Relaxed structures from a DFT study of these cases:
- tetrakis(dimethylamido)hafnium adsorbed on a full inhibitor layer of butanethiol (bound by BuSH + OH* → C4H9S* + H2O; 3.1 per nm²) on amorphous Ta2O5 with 4.7 OH per nm²
- the reaction O-H* + Hf(NMe2)4 → O-Hf(NMe2)3* + HNMe2 (Hf(NMe2)4 = tetrakis(dimethylamido)hafnium) at a full inhibitor layer of butanethiol (bound by BuSH + OH* → C4H9S* + H2O; 3.1 per nm²) on amorphous Ta2O5 with 4.7 OH per nm²
- the reaction [C4H9S]* + Hf(NMe2)4 → NMe2* + [C4H9S]Hf(NMe2)3 (Hf(NMe2)4 = tetrakis(dimethylamido)hafnium) at a full inhibitor layer of butanethiol (bound by BuSH + OH* → C4H9S* + H2O; 3.1 per nm²) on amorphous Ta2O5 with 4.7 OH per nm²
- tetrakis(dimethylamido)hafnium adsorbed on a full inhibitor layer of butanethiol (bound by BuSH + OH* → C4H9S* + H2O; 3.1 per nm²), less one molecule per cell, on amorphous Ta2O5 with 4.7 OH per nm²
- the reaction O-H* + Hf(NMe2)4 → O-Hf(NMe2)3* + HNMe2 (Hf(NMe2)4 = tetrakis(dimethylamido)hafnium) at a full inhibitor layer of butanethiol (bound by BuSH + OH* → C4H9S* + H2O; 3.1 per nm²), less one molecule per cell, on amorphous Ta2O5 with 4.7 OH per nm²
- the reaction [C4H9S]* + Hf(NMe2)4 → NMe2* + [C4H9S]Hf(NMe2)3 (Hf(NMe2)4 = tetrakis(dimethylamido)hafnium) at a full inhibitor layer of butanethiol (bound by BuSH + OH* → C4H9S* + H2O; 3.1 per nm²), less one molecule per cell, on amorphous Ta2O5 with 4.7 OH per nm²

They can include metastable forms and reference structures, such as a clean host or a free molecule. Learned potentials proposed many of the starting structures, and made any amorphous part.

A slab (C12H36O63S3Ta24), relaxed in r2SCAN+rVV10 with the first 49 atoms held:
138
Lattice="11.1278 0 0 -0.443 11.4116 0 0 0 30" pbc="T T F"
H 3.724 9.519 6
H 2.882 7.387 6.176
O 2.842 9.295 6.318
O 2.924 6.495 6.567
H 0.595 9.244 6.573
H 1.854 0.684 7.546
O 0.745 9.534 7.479
H 6.773 5.905 7.679
O 9.882 7.999 7.74
O 7.698 6.181 7.752
O 4.599 10.291 7.785
O 2.536 0.328 8.125
O 4.84 5.154 8.054
Ta 2.679 9.712 8.248
Ta 3.183 6.081 8.387
O 7.596 0.341 8.471
O 9.711 10.951 8.577
H 5.228 4.593 8.747
O 1.61 5.16 8.701
O 10.525 2.332 8.774
O 10.202 5.142 8.752
Ta 9.133 6.652 8.841
O 3.209 7.957 8.753
Ta 5.841 0.005 9.033
O 1.934 2.64 8.963
Ta 10.502 9.309 9.037
O 4.866 1.625 9.154
Ta 9.224 1.087 9.33
Ta 0.371 3.85 9.551
O 7.918 2.576 9.663
O 1.227 9.525 9.707
Ta 3.028 1.444 9.814
O 8.508 8.423 9.819
O 3.427 10.754 9.916
O -0.254 7.551 10.129
O 3.652 5.793 10.381
O 8.093 5.995 10.474
O 5.946 4.169 10.618
O 5.814 10.594 10.649
Ta 7.89 4.029 10.814
O 9.86 3.814 10.904
O 9.649 0.663 11.041
O 5.704 8.032 10.97
O 10.435 9.963 11.014
O 1.763 1.004 11.234
O 3.557 2.826 11.165
O 1.224 3.877 11.188
Ta 7.494 7.897 11.373
O 2.809 8.551 11.393
Ta 4.315 4.61 11.553
Ta 0.804 8.42 11.564
Ta 4.366 9.514 11.563
Ta -0.217 11.397 12.229
O 1.306 6.811 12.505
O 7.655 9.397 12.495
O 3.779 11.163 12.533
O -0.037 2.028 12.581
O 7.999 3.519 12.591
Ta 1.954 2.721 12.71
O 10.216 8.067 12.712
O 1.01 9.982 12.716
O 2.912 4.613 12.944
O 5.371 5.528 12.865
Ta 10.017 3.589 12.991
O 9.946 5.419 13.026
O 7.704 6.819 13.01
O 4.822 8.931 13.292
O 3.59 2.279 13.657
O 9.704 11.012 13.664
O 1.646 0.869 13.782
O 0.787 3.938 13.831
Ta 3.5 0.385 14.089
Ta 1.711 5.803 14.107
Ta 9.626 7.044 14.111
O 7.365 0.25 14.175
Ta 8.128 10.196 14.188
Ta 6.5 5.892 14.305
O 2.994 7.155 14.588
O 9.399 3.143 14.774
O 0.118 6.627 14.94
O 8.69 8.52 14.996
Ta 4.142 8.547 15.073
O 3.027 10.066 15.053
O 6.311 4.216 15.208
O 8.335 5.675 15.184
O 5.637 7.138 15.27
O 4.929 0.811 15.378
O 6.042 9.68 15.454
H 1.033 3.041 15.87
Ta 8.036 3.783 15.896
Ta 6.644 0.417 15.994
S 2.504 4.927 16.247
H 6.364 9.166 16.208
O 8.195 10.962 16.154
O 7.371 2.107 16.484
H 1.357 0.693 16.595
H 3.327 2.228 16.695
C 1.556 3.443 16.737
H 8.478 10.416 16.893
C 2.46 2.385 17.347
H 4.844 6.2 17.255
H 0.795 3.767 17.454
S 4.008 8.443 17.533
C 1.717 1.07 17.562
O 5.795 11.141 17.715
H 3.037 11.233 17.664
H 5.289 10.332 17.936
H 9.505 1.755 18.035
S 8.619 4.569 18.045
C 4.865 6.909 18.079
C 2.577 0.018 18.245
H 0.817 1.259 18.154
H 2.865 2.744 18.3
H 5.908 7.155 18.297
H 1.607 10.482 18.36
H 4.851 4.32 18.752
H 9.822 10.86 18.81
H 7.322 2.735 18.934
H 3.133 6.112 19.039
C 9.376 2.06 19.079
H 2.894 0.354 19.236
C 8.309 3.136 19.166
C 4.185 6.287 19.284
H 10.337 2.472 19.406
H 8.051 0.443 19.556
C 4.853 4.962 19.642
C 9.631 11.161 19.844
C 9.009 0.836 19.913
H 5.905 5.139 19.89
H 4.21 6.971 20.139
H 8.272 3.575 20.165
H 11.026 0.097 20.25
H 9.333 10.272 20.403
H 3.114 4.04 20.547
C 4.158 4.247 20.793
H 8.853 1.134 20.956
H 4.641 3.296 21.025
H 4.167 4.858 21.699

A slab (C20H60HfN4O63S3Ta24), relaxed in r2SCAN+rVV10 with the first 49 atoms held:
175
Lattice="11.1278 0 0 -0.443 11.4116 0 0 0 30" pbc="T T F"
H 3.724 9.519 6
H 2.882 7.387 6.176
O 2.842 9.295 6.318
O 2.924 6.495 6.567
H 0.595 9.244 6.573
H 1.854 0.684 7.546
O 0.745 9.534 7.479
H 6.773 5.905 7.679
O 9.882 7.999 7.74
O 7.698 6.181 7.752
O 4.599 10.291 7.785
O 2.536 0.328 8.125
O 4.84 5.154 8.054
Ta 2.679 9.712 8.248
Ta 3.183 6.081 8.387
O 7.596 0.341 8.471
O 9.711 10.951 8.577
H 5.228 4.593 8.747
O 1.61 5.16 8.701
O 10.525 2.332 8.774
O 10.202 5.142 8.752
Ta 9.133 6.652 8.841
O 3.209 7.957 8.753
Ta 5.841 0.005 9.033
O 1.934 2.64 8.963
Ta 10.502 9.309 9.037
O 4.866 1.625 9.154
Ta 9.224 1.087 9.33
Ta 0.371 3.85 9.551
O 7.918 2.576 9.663
O 1.227 9.525 9.707
Ta 3.028 1.444 9.814
O 8.508 8.423 9.819
O 3.427 10.754 9.916
O -0.254 7.551 10.129
O 3.652 5.793 10.381
O 8.093 5.995 10.474
O 5.946 4.169 10.618
O 5.814 10.594 10.649
Ta 7.89 4.029 10.814
O 9.86 3.814 10.904
O 9.649 0.663 11.041
O 5.704 8.032 10.97
O 10.435 9.963 11.014
O 1.763 1.004 11.234
O 3.557 2.826 11.165
O 1.224 3.877 11.188
Ta 7.494 7.897 11.373
O 2.809 8.551 11.393
Ta 4.319 4.613 11.562
Ta 0.798 8.417 11.577
Ta 4.363 9.519 11.559
Ta -0.209 11.409 12.21
O 7.695 9.4 12.467
O 3.829 11.16 12.535
O -0.032 2.035 12.558
O 8.007 3.522 12.589
O 1.318 6.834 12.563
Ta 1.956 2.732 12.719
O 10.224 8.069 12.741
O 0.998 9.984 12.706
O 5.375 5.504 12.89
Ta 10.043 3.6 12.969
O 2.91 4.624 12.971
O 9.959 5.434 12.992
O 7.684 6.825 13.017
O 4.811 8.878 13.294
O 3.591 2.273 13.64
O 1.64 0.857 13.749
O 9.709 11.097 13.676
O 0.773 3.929 13.836
Ta 3.486 0.372 14.082
Ta 9.618 7.008 14.114
O 7.205 0.002 14.202
Ta 1.751 5.828 14.154
Ta 8.174 10.195 14.162
Ta 6.497 5.892 14.344
O 9.394 3.101 14.742
O 3.019 7.08 14.73
O 2.895 10.001 14.864
O 0.106 6.607 14.975
O 8.655 8.499 14.979
Ta 4.183 8.621 15.08
O 8.333 5.627 15.164
O 6.286 4.216 15.258
O 5.628 7.115 15.336
O 4.749 0.753 15.534
H 0.965 2.11 15.526
O 5.588 9.69 15.79
Ta 8 3.641 15.854
H -0.211 11.115 15.883
Ta 6.468 0.192 16.086
O 8.083 10.845 16.137
O 7.292 1.971 16.282
S 2.367 4.786 16.337
C 1.192 2.236 16.582
H 0.073 4.085 16.559
H 2.247 1.959 16.711
H 8.511 10.343 16.833
C 1.022 3.703 16.945
C 0.088 11.243 16.924
H 1.141 10.948 16.992
H 10.385 1.54 17.237
H 1.408 7.905 17.203
H 6.65 8.782 17.229
C 0.311 1.273 17.374
H 10.646 10.534 17.534
H 7.416 6.536 17.646
S 3.591 8.748 17.605
H 8.912 8.403 17.761
H 3.783 0.546 17.891
H 5.665 6.779 17.853
O 5.845 11.232 17.928
H 1.002 3.832 18.032
S 8.672 4.144 18.086
C 2.063 7.867 18.077
H 2.319 6.816 18.22
C 6.648 7.031 18.244
N 6.833 8.494 18.199
H 0.513 1.378 18.448
H 6.285 4.346 18.517
C 8.238 8.804 18.527
H 8.372 9.881 18.644
H 6.854 2.687 18.703
C 3.376 0.636 18.895
C 7.087 3.73 18.93
H 2.099 11.356 19
H 3.02 1.659 19.057
H 10.706 7.283 19.069
H 0.913 9.4 19.056
H 6.736 6.697 19.279
C 1.381 8.441 19.305
Hf 5.318 9.825 19.359
H 4.215 6.789 19.464
H 8.485 8.344 19.484
H 7.493 0.916 19.694
H 5.159 0.966 19.767
C 0.326 7.482 19.845
N 4.414 0.281 19.885
H 0.795 6.514 20.057
H 2.125 8.646 20.083
H 8.942 0.238 20.438
C 7.206 3.96 20.427
C 4.183 7.05 20.52
C 7.854 0.366 20.563
H 7.433 5.014 20.623
H 5.071 4.069 20.682
N 4.587 8.425 20.749
N 6.737 10.497 20.692
H 8.051 3.384 20.821
H 3.161 6.857 20.884
H 10.369 9.014 20.921
H 5.762 2.49 21.015
H 4.843 6.356 21.067
C 10.788 8.02 21.102
C 5.924 3.565 21.151
C 3.891 0.42 21.253
H 3.396 1.388 21.387
H 9.979 7.373 21.449
H 2.725 11.037 21.441
H 7.716 0.986 21.463
H 8.419 9.698 21.673
H 6.935 8.748 21.843
C 7.329 9.762 21.793
H 0.384 8.117 21.916
H 4.708 0.332 21.967
C 4.396 8.706 22.16
H 3.329 8.654 22.436
H 4.767 9.693 22.43
C 5.963 3.88 22.639
H 6.097 4.951 22.808
H 4.917 7.971 22.795
H 7.149 10.254 22.762
H 6.793 3.362 23.127
H 5.039 3.578 23.136

A slab (C18H53HfN3O63S3Ta24), relaxed in r2SCAN+rVV10 with the first 49 atoms held:
165
Lattice="11.1278 0 0 -0.443 11.4116 0 0 0 30" pbc="T T F"
H 3.724 9.519 6
H 2.882 7.387 6.176
O 2.842 9.295 6.318
O 2.924 6.495 6.567
H 0.595 9.244 6.573
H 1.854 0.684 7.546
O 0.745 9.534 7.479
H 6.773 5.905 7.679
O 9.882 7.999 7.74
O 7.698 6.181 7.752
O 4.599 10.291 7.785
O 2.536 0.328 8.125
O 4.84 5.154 8.054
Ta 2.679 9.712 8.248
Ta 3.183 6.081 8.387
O 7.596 0.341 8.471
O 9.711 10.951 8.577
H 5.228 4.593 8.747
O 1.61 5.16 8.701
O 10.525 2.332 8.774
O 10.202 5.142 8.752
Ta 9.133 6.652 8.841
O 3.209 7.957 8.753
Ta 5.841 0.005 9.033
O 1.934 2.64 8.963
Ta 10.502 9.309 9.037
O 4.866 1.625 9.154
Ta 9.224 1.087 9.33
Ta 0.371 3.85 9.551
O 7.918 2.576 9.663
O 1.227 9.525 9.707
Ta 3.028 1.444 9.814
O 8.508 8.423 9.819
O 3.427 10.754 9.916
O -0.254 7.551 10.129
O 3.652 5.793 10.381
O 8.093 5.995 10.474
O 5.946 4.169 10.618
O 5.814 10.594 10.649
Ta 7.89 4.029 10.814
O 9.86 3.814 10.904
O 9.649 0.663 11.041
O 5.704 8.032 10.97
O 10.435 9.963 11.014
O 1.763 1.004 11.234
O 3.557 2.826 11.165
O 1.224 3.877 11.188
Ta 7.494 7.897 11.373
O 2.809 8.551 11.393
Ta 4.315 4.61 11.559
Ta 0.804 8.425 11.571
Ta 4.367 9.519 11.572
Ta 0.228 0 12.214
O 7.693 9.396 12.473
O 3.813 11.178 12.51
O -0.04 2.04 12.559
O 8.007 3.513 12.59
O 1.329 6.838 12.561
Ta 1.955 2.726 12.712
O 10.237 8.07 12.736
O 1.003 9.991 12.701
O 5.371 5.498 12.889
Ta 10.027 3.596 12.973
O 2.902 4.623 12.953
O 9.963 5.431 12.984
O 7.686 6.82 13.016
O 4.817 8.932 13.324
O 3.585 2.28 13.64
O 1.63 0.87 13.745
O 9.712 11.08 13.68
O 0.778 3.922 13.85
Ta 3.483 0.373 14.064
Ta 1.695 5.784 14.135
Ta 9.61 7.018 14.102
O 7.239 0.051 14.181
Ta 8.169 10.197 14.171
Ta 6.478 5.896 14.345
O 2.967 7.132 14.688
O 9.415 3.154 14.762
O 2.894 10.013 14.854
O 0.088 6.569 14.973
O 8.659 8.496 14.966
Ta 4.091 8.566 15.08
O 8.335 5.657 15.169
O 6.299 4.247 15.29
O 5.571 7.109 15.311
O 4.812 0.734 15.448
O 5.795 9.609 15.747
H 1.694 2.045 15.756
Ta 8.046 3.738 15.888
Ta 6.539 0.323 16.05
H 0.267 11.098 15.978
O 8.098 10.842 16.154
O 7.341 2.037 16.283
S 2.487 4.854 16.275
H 0.246 3.955 16.368
H 6.209 9.087 16.474
C 1.521 2.277 16.809
H 8.398 10.234 16.839
H 10.598 1.616 16.86
C 1.17 3.751 16.912
C 0.3 11.303 17.051
C 0.423 1.355 17.333
H 2.462 2.082 17.336
H 8.75 7.77 17.426
H 1.299 11.035 17.409
H 6.77 6.338 17.49
H 1.965 7.245 17.49
H 10.714 10.633 17.538
S 3.718 8.876 17.577
O 5.816 11.314 17.837
H 1.008 4.04 17.954
S 8.729 4.186 18.099
H 5.308 6.881 18.311
C 2.508 7.718 18.31
H 0.289 1.518 18.409
C 6.397 6.891 18.359
C 8.372 8.202 18.363
N 6.917 8.252 18.372
H 8.804 9.2 18.492
H 8.655 0.328 18.618
H 6.379 3.884 18.657
H 0.962 9.143 18.744
H 7.289 2.37 18.763
H 3.067 6.922 18.811
C 7.308 3.431 19.011
H 0.028 6.898 19.231
H 8.756 7.585 19.186
Hf 5.831 9.803 19.194
H 6.727 6.337 19.25
C 1.565 8.406 19.28
C 8.821 0.143 19.681
H 9.37 11.087 19.795
C 0.652 7.402 19.978
H 2.147 8.961 20.022
H 8.887 1.125 20.177
N 7.327 10.74 20.256
H 1.262 6.618 20.443
C 7.466 3.635 20.508
H 10.302 8.863 20.599
H 8.463 3.306 20.821
H 7.398 4.7 20.753
N 4.659 9.401 20.811
H 5.411 3.132 20.902
H 4.979 7.327 20.873
H 4.614 0.022 21.03
H 6.524 1.781 21.034
C -0.223 8.063 21.035
C 6.403 2.846 21.267
C 4.468 8.114 21.437
H 10.221 7.348 21.499
H 3.405 7.837 21.503
C 4.007 10.472 21.531
H 2.92 10.323 21.606
C 7.555 10.594 21.682
H 0.388 8.505 21.826
H 8.532 10.133 21.889
H 6.783 9.972 22.136
H 7.996 0.161 22.191
H 4.869 8.099 22.463
H 4.396 10.568 22.556
C 6.484 3.064 22.772
H 6.323 4.115 23.024
H 7.465 2.777 23.157
H 5.733 2.474 23.3

A slab (C12H36O63S3Ta24), relaxed in r2SCAN+rVV10 with the first 49 atoms held:
138
Lattice="11.1278 0 0 -0.443 11.4116 0 0 0 30" pbc="T T F"
H 3.724 9.519 6
H 2.882 7.387 6.176
O 2.842 9.295 6.318
O 2.924 6.495 6.567
H 0.595 9.244 6.573
H 1.854 0.684 7.546
O 0.745 9.534 7.479
H 6.773 5.905 7.679
O 9.882 7.999 7.74
O 7.698 6.181 7.752
O 4.599 10.291 7.785
O 2.536 0.328 8.125
O 4.84 5.154 8.054
Ta 2.679 9.712 8.248
Ta 3.183 6.081 8.387
O 7.596 0.341 8.471
O 9.711 10.951 8.577
H 5.228 4.593 8.747
O 1.61 5.16 8.701
O 10.525 2.332 8.774
O 10.202 5.142 8.752
Ta 9.133 6.652 8.841
O 3.209 7.957 8.753
Ta 5.841 0.005 9.033
O 1.934 2.64 8.963
Ta 10.502 9.309 9.037
O 4.866 1.625 9.154
Ta 9.224 1.087 9.33
Ta 0.371 3.85 9.551
O 7.918 2.576 9.663
O 1.227 9.525 9.707
Ta 3.028 1.444 9.814
O 8.508 8.423 9.819
O 3.427 10.754 9.916
O -0.254 7.551 10.129
O 3.652 5.793 10.381
O 8.093 5.995 10.474
O 5.946 4.169 10.618
O 5.814 10.594 10.649
Ta 7.89 4.029 10.814
O 9.86 3.814 10.904
O 9.649 0.663 11.041
O 5.704 8.032 10.97
O 10.435 9.963 11.014
O 1.763 1.004 11.234
O 3.557 2.826 11.165
O 1.224 3.877 11.188
Ta 7.494 7.897 11.373
O 2.809 8.551 11.393
Ta 4.318 4.606 11.554
Ta 0.807 8.421 11.563
Ta 4.364 9.522 11.555
Ta -0.214 11.395 12.23
O 1.308 6.791 12.479
O 7.665 9.402 12.484
O 3.792 11.187 12.511
O -0.033 2.029 12.585
O 8.004 3.509 12.582
Ta 1.952 2.728 12.716
O 10.23 8.063 12.725
O 1.012 9.981 12.713
O 2.9 4.626 12.93
O 5.375 5.482 12.899
Ta 10.022 3.593 12.977
O 9.939 5.42 13.026
O 7.682 6.827 13.028
O 4.825 8.957 13.284
O 3.603 2.317 13.645
O 9.714 11.009 13.667
O 1.671 0.883 13.774
O 0.798 3.929 13.875
Ta 3.532 0.418 14.073
Ta 1.716 5.811 14.083
Ta 9.623 7.043 14.122
O 7.394 0.278 14.16
Ta 8.123 10.202 14.18
Ta 6.47 5.907 14.35
O 2.873 7.315 14.541
O 9.368 3.127 14.737
O 0.118 6.59 14.943
O 8.698 8.527 14.998
O 3.024 10.135 15.047
Ta 4.113 8.59 15.053
O 8.322 5.702 15.198
O 6.321 4.269 15.319
O 5.575 7.162 15.288
O 4.959 0.853 15.361
O 6.069 9.704 15.421
Ta 8.089 3.797 15.914
Ta 6.668 0.442 15.987
H 2.116 2.817 16.147
H 3.878 2.995 16.126
S 2.858 5.132 16.144
O 8.21 10.975 16.144
H 6.383 9.186 16.174
H -0.34 11.007 16.364
O 7.398 2.121 16.491
H 1.515 0.596 16.603
C 2.957 3.366 16.58
H 9.944 1.725 16.711
H 8.476 10.417 16.88
C 0.344 11.384 17.126
H 0.179 2.713 17.196
H 4.952 6.451 17.525
S 3.932 8.63 17.513
C 10.534 2.038 17.576
H 0.882 10.54 17.563
O 5.814 11.148 17.694
H 5.206 10.391 17.861
S 9.029 4.416 17.979
H 3.042 1.045 18.105
H 4.622 1.785 18.113
C 3.019 3.21 18.098
C 0.05 0.792 18.18
C 4.967 7.29 18.221
H 5.995 7.656 18.309
C 3.614 1.874 18.531
H 2.02 3.348 18.529
H 3.635 4.018 18.508
C 9.657 2.778 18.574
H 10.404 0.178 18.658
H 8.789 2.181 18.86
H 0.739 1.084 18.98
H 3.42 6.466 19.441
H 10.22 3.027 19.475
H 5.455 4.962 19.52
C 4.434 6.858 19.575
C 3.685 1.728 20.044
C 5.323 5.798 20.217
H 4.351 7.723 20.242
H 4.105 0.762 20.328
H 6.324 6.213 20.379
H 2.694 1.811 20.499
H 4.311 2.509 20.482
H 3.766 4.843 21.381
C 4.75 5.292 21.533
H 5.394 4.539 21.99
H 4.633 6.11 22.248

A slab (C20H60HfN4O63S3Ta24), relaxed in r2SCAN+rVV10 with the first 49 atoms held:
175
Lattice="11.1278 0 0 -0.443 11.4116 0 0 0 30" pbc="T T F"
H 3.724 9.519 6
H 2.882 7.387 6.176
O 2.842 9.295 6.318
O 2.924 6.495 6.567
H 0.595 9.244 6.573
H 1.854 0.684 7.546
O 0.745 9.534 7.479
H 6.773 5.905 7.679
O 9.882 7.999 7.74
O 7.698 6.181 7.752
O 4.599 10.291 7.785
O 2.536 0.328 8.125
O 4.84 5.154 8.054
Ta 2.679 9.712 8.248
Ta 3.183 6.081 8.387
O 7.596 0.341 8.471
O 9.711 10.951 8.577
H 5.228 4.593 8.747
O 1.61 5.16 8.701
O 10.525 2.332 8.774
O 10.202 5.142 8.752
Ta 9.133 6.652 8.841
O 3.209 7.957 8.753
Ta 5.841 0.005 9.033
O 1.934 2.64 8.963
Ta 10.502 9.309 9.037
O 4.866 1.625 9.154
Ta 9.224 1.087 9.33
Ta 0.371 3.85 9.551
O 7.918 2.576 9.663
O 1.227 9.525 9.707
Ta 3.028 1.444 9.814
O 8.508 8.423 9.819
O 3.427 10.754 9.916
O -0.254 7.551 10.129
O 3.652 5.793 10.381
O 8.093 5.995 10.474
O 5.946 4.169 10.618
O 5.814 10.594 10.649
Ta 7.89 4.029 10.814
O 9.86 3.814 10.904
O 9.649 0.663 11.041
O 5.704 8.032 10.97
O 10.435 9.963 11.014
O 1.763 1.004 11.234
O 3.557 2.826 11.165
O 1.224 3.877 11.188
Ta 7.494 7.897 11.373
O 2.809 8.551 11.393
Ta 4.32 4.602 11.552
Ta 0.801 8.431 11.563
Ta 4.364 9.521 11.55
Ta -0.214 11.405 12.226
O 1.311 6.81 12.506
O 7.652 9.409 12.478
O 3.821 11.191 12.501
O -0.041 2.033 12.616
O 7.99 3.505 12.577
Ta 1.944 2.746 12.721
O 10.222 8.064 12.714
O 1.006 9.988 12.713
O 2.898 4.644 12.937
O 5.384 5.468 12.902
Ta 9.987 3.589 13.026
O 9.953 5.421 13.013
O 7.678 6.821 13.025
O 4.827 8.931 13.279
O 3.622 2.34 13.621
O 9.708 11.008 13.664
O 1.697 0.886 13.781
O 0.804 3.936 13.888
Ta 3.565 0.447 14.058
Ta 1.707 5.816 14.091
Ta 9.618 7.033 14.109
O 7.399 0.295 14.162
Ta 8.117 10.199 14.169
Ta 6.501 5.856 14.347
O 2.88 7.305 14.583
O 9.314 3.227 14.762
O 0.108 6.598 14.956
O 8.681 8.524 14.981
Ta 4.154 8.562 15.05
O 3.107 10.144 14.983
O 6.407 4.178 15.239
O 8.358 5.707 15.197
O 5.573 7.092 15.318
O 4.984 0.894 15.368
O 6.06 9.705 15.428
H -0.323 9.81 15.786
Ta 6.694 0.484 15.983
H 2.101 2.804 15.995
H 10.691 0.802 16.127
H 3.859 3.008 16.085
Ta 8.111 3.862 16.115
O 8.191 10.962 16.132
S 2.784 5.114 16.208
H 6.391 9.222 16.197
H 1.307 10.112 16.362
C 2.908 3.324 16.519
O 7.428 2.145 16.587
C 0.302 9.844 16.68
H 1.043 1.281 16.936
H 8.476 10.413 16.868
C 0.057 0.844 17.099
H 7.19 6.956 17.086
H 0.361 8.836 17.097
H 5.543 5.26 17.447
S 3.771 8.885 17.496
H 3.004 0.876 17.604
S 10.259 3.488 17.607
H 8.869 6.718 17.577
C -0.228 10.85 17.687
O 5.852 11.183 17.697
N 7.632 5.014 17.832
C 7.836 6.472 17.827
H 5.197 10.454 17.84
C 2.873 3.003 18.009
H 4.503 1.604 18.099
C 10.393 1.701 18.062
H 5.999 3.669 18.059
C 6.21 4.735 18.138
H 3.998 6.576 18.072
H 9.936 10.516 18.101
H 9.377 1.311 18.168
C 3.428 1.61 18.301
H 1.846 3.102 18.38
H 3.464 3.745 18.559
C 4.297 7.502 18.563
H 0.443 10.895 18.553
H 5.384 7.513 18.66
H -0.079 6.299 18.823
H 7.611 6.894 18.811
H 10.863 1.714 19.047
H 7.21 2.03 19.085
H 10.211 7.835 19.082
H 5.98 5.041 19.163
C 10.589 6.935 19.593
C 3.173 1.147 19.727
Hf 9.173 4.326 19.769
H 2.551 7.669 19.792
H 3.616 0.166 19.908
H 2.1 1.075 19.929
C 3.637 7.618 19.927
C 6.893 2.261 20.106
H 5.807 2.434 20.077
N 9.537 6.241 20.305
H 0.265 7.259 20.27
H 3.666 5.51 20.352
H 3.933 8.558 20.406
H 3.593 1.849 20.454
N 7.608 3.399 20.638
H 7.062 1.36 20.715
H 0.883 4.921 20.652
C 3.981 6.442 20.837
H 1.567 3.321 20.942
H 8.482 7.983 20.851
N 10.576 3.405 20.952
H 5.07 6.376 20.952
C 0.745 3.998 21.218
C 8.917 7.076 21.302
H 0.093 1.424 21.353
H 9.471 1.691 21.448
C 10.443 2.146 21.65
H 8.108 6.546 21.811
C 7.287 3.651 22.025
H 6.249 3.995 22.149
H 2.239 6.62 22.114
H 9.635 7.409 22.065
C 3.326 6.558 22.207
H 0.867 4.238 22.286
H 7.946 4.416 22.445
H 7.411 2.745 22.637
H 10.54 2.277 22.739
H 3.666 7.456 22.727
H 3.556 5.697 22.837

A slab (C10H33NO63S2Ta24), relaxed in r2SCAN+rVV10 with the first 49 atoms held:
133
Lattice="11.1278 0 0 -0.443 11.4116 0 0 0 30" pbc="T T F"
H 3.724 9.519 6
H 2.882 7.387 6.176
O 2.842 9.295 6.318
O 2.924 6.495 6.567
H 0.595 9.244 6.573
H 1.854 0.684 7.546
O 0.745 9.534 7.479
H 6.773 5.905 7.679
O 9.882 7.999 7.74
O 7.698 6.181 7.752
O 4.599 10.291 7.785
O 2.536 0.328 8.125
O 4.84 5.154 8.054
Ta 2.679 9.712 8.248
Ta 3.183 6.081 8.387
O 7.596 0.341 8.471
O 9.711 10.951 8.577
H 5.228 4.593 8.747
O 1.61 5.16 8.701
O 10.525 2.332 8.774
O 10.202 5.142 8.752
Ta 9.133 6.652 8.841
O 3.209 7.957 8.753
Ta 5.841 0.005 9.033
O 1.934 2.64 8.963
Ta 10.502 9.309 9.037
O 4.866 1.625 9.154
Ta 9.224 1.087 9.33
Ta 0.371 3.85 9.551
O 7.918 2.576 9.663
O 1.227 9.525 9.707
Ta 3.028 1.444 9.814
O 8.508 8.423 9.819
O 3.427 10.754 9.916
O -0.254 7.551 10.129
O 3.652 5.793 10.381
O 8.093 5.995 10.474
O 5.946 4.169 10.618
O 5.814 10.594 10.649
Ta 7.89 4.029 10.814
O 9.86 3.814 10.904
O 9.649 0.663 11.041
O 5.704 8.032 10.97
O 10.435 9.963 11.014
O 1.763 1.004 11.234
O 3.557 2.826 11.165
O 1.224 3.877 11.188
Ta 7.494 7.897 11.373
O 2.809 8.551 11.393
Ta 4.317 4.608 11.556
Ta 0.803 8.423 11.563
Ta 4.366 9.514 11.559
Ta -0.219 11.395 12.233
O 1.307 6.809 12.505
O 7.648 9.399 12.496
O 3.798 11.16 12.532
O -0.034 2.026 12.582
O 8.001 3.518 12.591
Ta 1.953 2.722 12.707
O 10.212 8.06 12.702
O 1.005 9.978 12.718
O 2.904 4.62 12.944
O 5.377 5.491 12.888
Ta 10.015 3.583 12.993
O 9.96 5.412 13.028
O 7.692 6.82 13.01
O 4.817 8.916 13.287
O 3.608 2.288 13.625
O 9.695 11.013 13.66
O 1.663 0.869 13.777
O 0.796 3.923 13.858
Ta 3.52 0.399 14.085
Ta 1.699 5.799 14.098
Ta 9.616 7.044 14.107
O 7.36 0.266 14.176
Ta 8.112 10.205 14.189
Ta 6.493 5.892 14.335
O 2.947 7.189 14.599
O 9.398 3.113 14.765
O 0.109 6.622 14.945
O 8.69 8.524 14.994
O 3.034 10.083 15.039
Ta 4.132 8.55 15.061
O 8.332 5.697 15.169
O 6.33 4.262 15.306
O 5.619 7.142 15.298
O 4.922 0.847 15.391
O 6.042 9.692 15.44
H 2.438 2.639 15.654
Ta 8.089 3.785 15.932
Ta 6.643 0.441 16.004
S 2.583 4.95 16.242
H 6.364 9.18 16.194
O 8.192 10.969 16.151
O 7.392 2.101 16.515
H 0.99 3.145 16.514
C 2.08 3.215 16.507
H 8.476 10.421 16.888
H 2.668 0.6 17.099
H 4.888 6.331 17.384
S 3.938 8.543 17.528
N 8.89 4.391 17.599
H 8.236 6.383 17.628
H 3.778 2.753 17.724
O 5.78 11.14 17.709
H 9.75 2.472 17.807
C 2.689 2.645 17.776
H 5.22 10.352 17.885
H 1.246 1.06 18.011
C 2.336 1.175 17.973
C 8.886 5.715 18.192
H 9.901 6.131 18.183
C 4.836 7.077 18.176
C 9.716 3.433 18.326
H 10.741 3.812 18.418
H 5.854 7.386 18.433
H 2.359 3.227 18.645
H 4.94 4.526 19.037
H 3.11 6.223 19.095
C 2.974 0.586 19.223
H 4.062 0.668 19.173
H 8.534 5.674 19.229
H 9.309 3.258 19.329
H 2.284 10.941 19.339
C 4.133 6.483 19.383
C 4.857 5.232 19.871
H 2.639 1.116 20.119
H 5.882 5.492 20.16
H 4.066 7.221 20.188
H 3.13 4.278 20.762
C 4.147 4.564 21.04
H 4.667 3.661 21.365
H 4.077 5.239 21.896
